Relaxed point defects in Ta3Rb3W13S32 (P-6)

Each is one defect in a periodic cell, named by the atoms that it adds and removes. Nearby atoms may have rearranged, and its site needn't be the most stable one. Unless it was free, the lattice is the bulk crystal's, which may come from another functional.

Ta in place of one W atom (Rb12S128Ta13W51, charge -1), relaxed in r2SCAN+rVV10:
204
Lattice="6.4052 -11.0941 8.5421 6.4052 11.0941 8.5421 -12.8104 0 17.0843" pbc="T T T"
S 4.802 -6.416 6.989
S 0.037 -3.73 6.983
S 3.206 -3.695 6.983
S 1.572 -0.95 6.977
S -1.61 -0.886 6.977
S 4.848 -0.949 6.988
S 0.037 1.837 6.977
S 3.21 1.898 6.982
S 1.596 4.624 6.982
S 4.804 4.624 6.985
Ta 4.799 -8.317 8.541
W 3.182 -5.528 8.541
Ta -1.602 -2.776 8.542
W 1.619 -2.788 8.542
W 4.809 -2.8 8.541
W -6.379 0.009 8.541
W -3.225 -0.01 8.541
W 0 0 8.542
Ta 3.204 0.002 8.541
Ta -1.604 2.775 8.542
W 1.603 2.798 8.542
W 4.817 2.787 8.541
W 3.193 5.52 8.541
W 6.403 5.521 8.541
W 0.021 5.566 8.542
Ta 4.799 8.315 8.541
S 3.153 -9.26 10.099
S 6.441 -9.257 10.102
S 1.601 -6.476 10.097
S 4.802 -6.416 10.093
S -3.249 -3.723 10.094
S 0.036 -3.73 10.101
S 3.206 -3.695 10.1
S 6.403 -3.694 10.103
S 1.572 -0.95 10.105
S -4.805 -0.928 10.1
S -1.61 -0.886 10.106
S 4.848 -0.949 10.094
S -3.249 1.832 10.1
S 0.036 1.837 10.107
S 3.21 1.898 10.1
S 6.397 1.852 10.097
S 1.596 4.625 10.101
S 4.804 4.624 10.097
S -1.6 4.674 10.095
S 3.154 7.368 10.094
S 6.437 7.36 10.1
S 4.788 10.206 10.106
Rb 4.739 -8.235 12.808
Rb -1.651 -2.869 12.821
Rb -9.501 0.023 12.822
Rb 3.31 0.019 12.814
Rb -1.685 2.856 12.823
Rb 4.769 8.22 12.81
S 3.157 -9.262 15.524
S -0.002 -9.242 15.527
S -1.59 -6.471 15.526
S 1.607 -6.479 15.526
S 4.806 -6.42 15.53
S -6.403 -3.701 15.522
S -3.238 -3.736 15.528
S 0.043 -3.734 15.523
S 3.211 -3.699 15.524
S 6.405 -3.7 15.521
S 9.559 -3.727 15.53
S -7.992 -0.97 15.513
S -4.773 -0.95 15.506
S 1.58 -0.953 15.518
S 4.852 -0.952 15.53
S -1.596 -0.887 15.518
S 8.004 -0.93 15.525
S 11.193 -0.888 15.518
S -3.249 1.834 15.528
S 0.041 1.84 15.519
S 9.558 1.834 15.525
S -6.41 1.893 15.506
S 3.215 1.899 15.524
S 6.4 1.852 15.528
S -4.801 4.633 15.525
S 1.598 4.628 15.525
S 4.808 4.627 15.528
S 8.006 4.619 15.528
S -1.6 4.681 15.531
S 0 7.4 15.521
S 3.157 7.371 15.531
S 1.601 10.166 15.524
W -1.58 -8.307 17.082
W 1.584 -8.314 17.083
W -3.201 -5.579 17.082
W 0.01 -5.573 17.082
W -6.384 -5.53 17.081
W 3.188 -5.533 17.083
W -8.007 -2.818 17.081
W -4.819 -2.783 17.081
Ta -1.596 -2.78 17.082
W 1.626 -2.793 17.082
W 4.813 -2.805 17.083
W 7.976 -2.767 17.083
Ta -9.618 0.005 17.081
Ta -6.38 0.014 17.079
W -3.208 -0.016 17.081
W 0.01 0 17.082
Ta 3.209 0.001 17.083
W 6.429 0.007 17.083
W 9.581 -0.009 17.083
W 12.801 -0.005 17.082
W -7.998 2.804 17.081
W -4.822 2.801 17.081
Ta -1.603 2.778 17.082
W 1.608 2.799 17.083
W 4.822 2.789 17.083
W 7.984 2.782 17.083
W -6.403 5.537 17.082
W 3.197 5.524 17.083
W 6.408 5.526 17.084
W -3.22 5.575 17.082
W 0.022 5.573 17.083
W -1.593 8.298 17.083
W 1.573 8.33 17.083
S -3.191 -9.193 18.641
S -0.002 -9.242 18.639
S -4.806 -6.468 18.64
S -1.591 -6.471 18.638
S 1.606 -6.479 18.639
S -9.611 -3.703 18.641
S -6.403 -3.701 18.64
S -3.239 -3.735 18.635
S 0.043 -3.734 18.641
S 3.21 -3.699 18.642
S 6.405 -3.7 18.646
S -11.248 -0.953 18.646
S -7.99 -0.97 18.647
S 1.579 -0.953 18.646
S 4.851 -0.952 18.636
S -1.597 -0.888 18.646
S 8.004 -0.93 18.642
S -3.25 1.834 18.635
S 0.04 1.839 18.646
S -9.604 1.903 18.639
S 3.214 1.898 18.641
S 6.4 1.852 18.638
S -8.006 4.639 18.639
S -4.802 4.631 18.638
S 1.598 4.628 18.64
S 4.808 4.627 18.639
S -1.601 4.68 18.634
S -3.197 7.406 18.642
S 0 7.4 18.645
S -1.554 10.148 18.636
S -4.774 -0.95 18.654
S -6.409 1.891 18.654
Rb -1.649 -2.873 21.349
Rb -9.496 0.02 21.338
Rb -1.683 2.858 21.347
Rb 3.305 0.018 21.355
S -6.371 -9.256 24.063
S -3.2 -9.19 24.067
S -4.809 -6.461 24.067
S -1.602 -6.454 24.067
S -6.408 -3.694 24.063
S -3.252 -3.714 24.072
S 0.037 -3.721 24.065
S 3.208 -3.688 24.066
S -4.808 -0.924 24.066
S -1.612 -0.88 24.061
S 1.572 -0.945 24.061
S 4.851 -0.946 24.072
S -3.253 1.836 24.066
S 0.036 1.841 24.06
S -6.414 1.852 24.069
S 3.214 1.9 24.066
S -4.81 4.615 24.068
S 1.599 4.625 24.065
S -1.605 4.676 24.072
S -6.374 7.359 24.066
S -3.207 7.391 24.064
S -4.844 10.141 24.06
W -4.805 -8.289 25.624
W -3.21 -5.559 25.625
W -6.386 -5.522 25.625
W -4.836 -2.759 25.625
Ta -1.603 -2.77 25.625
W 1.621 -2.781 25.625
W -6.385 0.01 25.625
W -3.229 -0.005 25.625
W 0 0.005 25.625
Ta 3.207 0.005 25.625
W -4.83 2.782 25.625
Ta -1.606 2.778 25.624
W 1.605 2.799 25.624
W -3.231 5.561 25.624
W -4.793 8.3 25.624
S -4.809 -6.462 27.183
S -3.251 -3.715 27.178
S 0.038 -3.722 27.183
S -4.808 -0.924 27.184
S -1.611 -0.88 27.189
S 1.573 -0.945 27.189
S -3.253 1.837 27.184
S 0.037 1.841 27.188
S -4.809 4.616 27.181
S -1.605 4.677 27.176
Rb -1.634 -2.879 29.894
Rb -1.665 2.864 29.895
